Relaxed structures: Fd-3m ZnGa2O4(100) on Fm-3m PbS(100)

1 cell of ZnGa2O4(100) on 2 of PbS(100), with [01-1] along [001]; the film is strained by +1.0% and +1.0% in the plane and −1.2% along its normal. The learned potential PET-MAD placed the film on the substrate, for up to three pairs of terminations. DFT then relaxed up to 6 Å on each side of the interface, with the rest of the substrate held and the rest of the film rigid, and the same atoms of each slab alone.

The strained slab of Fd-3m ZnGa2O4(100) alone (18 Ga, 36 O and 9 Zn atoms), relaxed in r2SCAN+rVV10:
63
Lattice="4.2033 4.2033 0 -4.2033 4.2033 0 0 0 33.6" pbc="T T F"
O 0.63 3.918 7.235
O -2.738 3.413 7.597
Ga -1.009 3.626 7.681
Zn 1.648 4.451 8.696
Ga -3.23 3.751 9.398
O 1.168 1.483 9.543
O 3.158 3.618 9.605
O -1.102 3.884 9.612
O 0.806 5.926 9.716
Ga -1.186 5.811 9.831
Zn 0.05 2.643 10.651
O -3.311 3.665 11.524
O -1.184 1.574 11.739
Ga 3.145 3.803 11.668
O 1.148 3.888 11.744
Ga 1.026 5.905 11.666
O -0.993 6.009 11.7
Zn -2.181 4.785 12.696
O 3.026 3.893 13.637
O 1.126 5.783 13.637
Ga -1.077 1.685 13.719
Ga 1.025 3.787 13.718
O 0.925 1.792 13.8
O -0.975 3.682 13.799
Zn -0.026 6.94 14.746
O -0.97 1.787 15.694
O 0.92 3.685 15.693
Ga 1.026 1.685 15.775
Ga -1.076 3.787 15.774
O -3.072 3.888 15.855
O -1.182 5.787 15.856
Zn 2.075 4.838 16.802
O 1.126 1.579 17.75
O -1.177 3.893 17.749
Ga -3.178 3.787 17.83
Ga -1.077 5.889 17.831
O 3.229 3.682 17.912
O 0.925 5.995 17.913
Zn -0.026 2.736 18.858
O -3.284 3.685 19.805
O -0.97 5.99 19.807
Ga 3.127 3.787 19.887
Ga 1.026 5.888 19.887
O -1.182 1.584 19.968
O 1.132 3.888 19.968
Zn -2.182 4.892 20.905
Ga -1.057 1.687 21.935
O -0.952 3.708 21.905
Ga 1.044 3.768 21.938
O 3.014 3.895 21.865
O 1.127 5.763 21.862
O 0.908 1.819 22.078
Zn -0.124 6.857 22.948
Ga -1.152 3.899 23.779
O -1.033 1.909 23.884
O -3.081 3.811 23.982
O 0.857 3.755 24.01
O -1.281 5.751 24.071
Ga 0.986 1.73 24.207
Zn 1.72 5.25 24.918
Ga -3.351 3.7 25.908
O 0.607 1.222 26.005
O 1.189 6.277 26.374

The interface (18 Ga, 36 O, 16 Pb, 16 S and 9 Zn atoms), relaxed in r2SCAN+rVV10:
95
Lattice="4.2033 4.2033 0 -4.2033 4.2033 0 0 0 56" pbc="T T F"
Pb -2.097 2.104 7.023
Pb -2.097 6.307 7.023
S 0.006 0.008 7.069
S 0.006 4.211 7.069
S -2.096 2.099 9.8
Pb -4.201 4.201 9.844
Pb 0.003 4.201 9.844
S -2.096 6.302 9.8
S 0 0 12.953
Pb -2.102 2.102 12.953
Pb 2.102 2.102 12.953
S 0 4.203 12.953
Pb 0 0 15.925
S -2.102 2.102 15.925
S 2.102 2.102 15.925
Pb 0 4.203 15.925
S 0 0 18.897
Pb -2.102 2.102 18.897
Pb 2.102 2.102 18.897
S 0 4.203 18.897
Pb 0 0 21.87
S -2.102 2.102 21.87
S 2.102 2.102 21.87
Pb 0 4.203 21.87
Pb 2.06 2.136 24.699
S 0.025 4.13 24.817
S 4.176 4.175 24.798
Pb 2.073 6.286 24.913
S -2.167 2.193 27.785
Pb 4.155 4.162 27.911
Pb -0.35 4.194 27.99
S 1.661 2.343 28.485
O 0.072 7.538 30.136
O -1.059 4.474 30.313
Ga -1.196 6.272 30.312
Zn -2.54 3.595 31.125
O 2.537 2.6 32.14
O 0.841 4.496 32.319
O 0.474 0.625 32.395
O -1.401 2.409 32.351
Ga 0.566 2.635 32.419
Ga 2.717 4.598 32.396
Zn -0.411 5.641 33.276
O 0.47 2.45 34.344
O 2.831 4.74 34.335
Ga -1.532 2.535 34.362
O -1.606 4.541 34.431
Ga -3.588 4.658 34.362
O 0.692 6.85 34.427
Zn 1.646 3.603 35.414
O -1.61 2.652 36.334
O -3.51 4.542 36.334
Ga -1.509 4.648 36.416
Ga 0.593 6.749 36.415
O 0.493 4.754 36.497
O -1.407 6.644 36.496
Zn -0.458 1.495 37.443
O -1.402 4.749 38.392
O 0.487 6.648 38.39
Ga 0.594 4.647 38.472
Ga -1.508 6.749 38.471
O 0.699 2.647 38.552
O 2.589 4.546 38.553
Zn -2.561 3.597 39.499
O 2.593 2.652 40.446
O 0.694 4.542 40.447
Ga 0.593 2.546 40.527
Ga 2.694 4.648 40.528
O 0.493 0.551 40.609
O -1.407 2.441 40.609
Zn -0.458 5.699 41.555
O 0.487 2.444 42.502
O 2.801 4.749 42.504
Ga -1.508 2.545 42.584
Ga -3.61 4.647 42.584
O -1.614 4.546 42.665
O 0.699 6.85 42.665
Zn 1.638 3.603 43.573
O -1.611 2.651 44.569
O -3.507 4.537 44.566
Ga -1.516 4.661 44.632
Ga 0.612 6.74 44.648
O 0.478 4.744 44.678
O -1.389 6.662 44.66
Zn -0.503 1.44 45.664
Ga 0.582 4.599 46.624
O -1.377 4.831 46.598
Ga -1.505 6.823 46.587
O 0.476 6.616 46.663
O 0.731 2.61 46.834
O 2.485 4.51 46.765
Zn -2.536 3.641 47.868
Ga -0.143 1.868 48.561
O -1.038 3.273 48.935
O -3.81 4.498 48.905

The strained slab of Fd-3m ZnGa2O4(100) alone (18 Ga, 36 O and 9 Zn atoms), relaxed in r2SCAN+rVV10:
63
Lattice="4.2033 4.2033 0 -4.2033 4.2033 0 0 0 32" pbc="T T F"
O -2.26 5.136 6.581
O 0.74 6.522 6.607
Ga -0.843 6.014 6.952
Zn -2.616 3.62 7.621
O 2.615 2.683 8.669
O 0.713 4.434 8.741
O -1.395 2.43 8.842
O 0.394 0.57 8.902
Ga 0.63 2.529 8.871
Ga 2.601 4.652 8.912
Zn -0.419 5.652 9.827
O 0.479 2.427 10.819
Ga -1.517 2.567 10.846
O 2.765 4.769 10.839
O -1.63 4.548 10.931
Ga -3.641 4.637 10.861
O 0.685 6.852 10.935
Zn 1.62 3.591 11.914
O -1.625 2.652 12.833
O -3.525 4.542 12.833
Ga -1.525 4.648 12.915
Ga 0.577 6.749 12.914
O 0.477 4.754 12.996
O -1.423 6.644 12.995
Zn -0.474 1.495 13.942
O -1.418 4.749 14.89
O 0.472 6.648 14.889
Ga 0.578 4.647 14.971
Ga -1.524 6.749 14.97
O 0.684 2.647 15.051
O 2.574 4.546 15.052
Zn -2.576 3.597 15.998
O 2.578 2.652 16.945
O 0.678 4.542 16.945
Ga 0.577 2.546 17.026
Ga 2.679 4.648 17.027
O 0.477 0.551 17.108
O -1.423 2.441 17.108
Zn -0.474 5.699 18.054
O 0.472 2.444 19.001
O 2.785 4.749 19.003
Ga -1.524 2.545 19.083
Ga -3.625 4.647 19.083
O -1.63 4.546 19.164
O 0.684 6.85 19.164
Zn 1.623 3.603 20.072
O -1.626 2.651 21.068
O -3.523 4.537 21.065
Ga -1.532 4.661 21.131
Ga 0.596 6.74 21.146
O 0.462 4.744 21.177
O -1.404 6.662 21.159
Zn -0.519 1.44 22.163
Ga 0.566 4.599 23.123
O -1.393 4.831 23.097
Ga -1.52 6.823 23.086
O 0.461 6.616 23.162
O 0.715 2.61 23.333
O 2.47 4.51 23.264
Zn -2.552 3.641 24.367
Ga -0.159 1.868 25.059
O -1.054 3.273 25.433
O -3.825 4.498 25.404
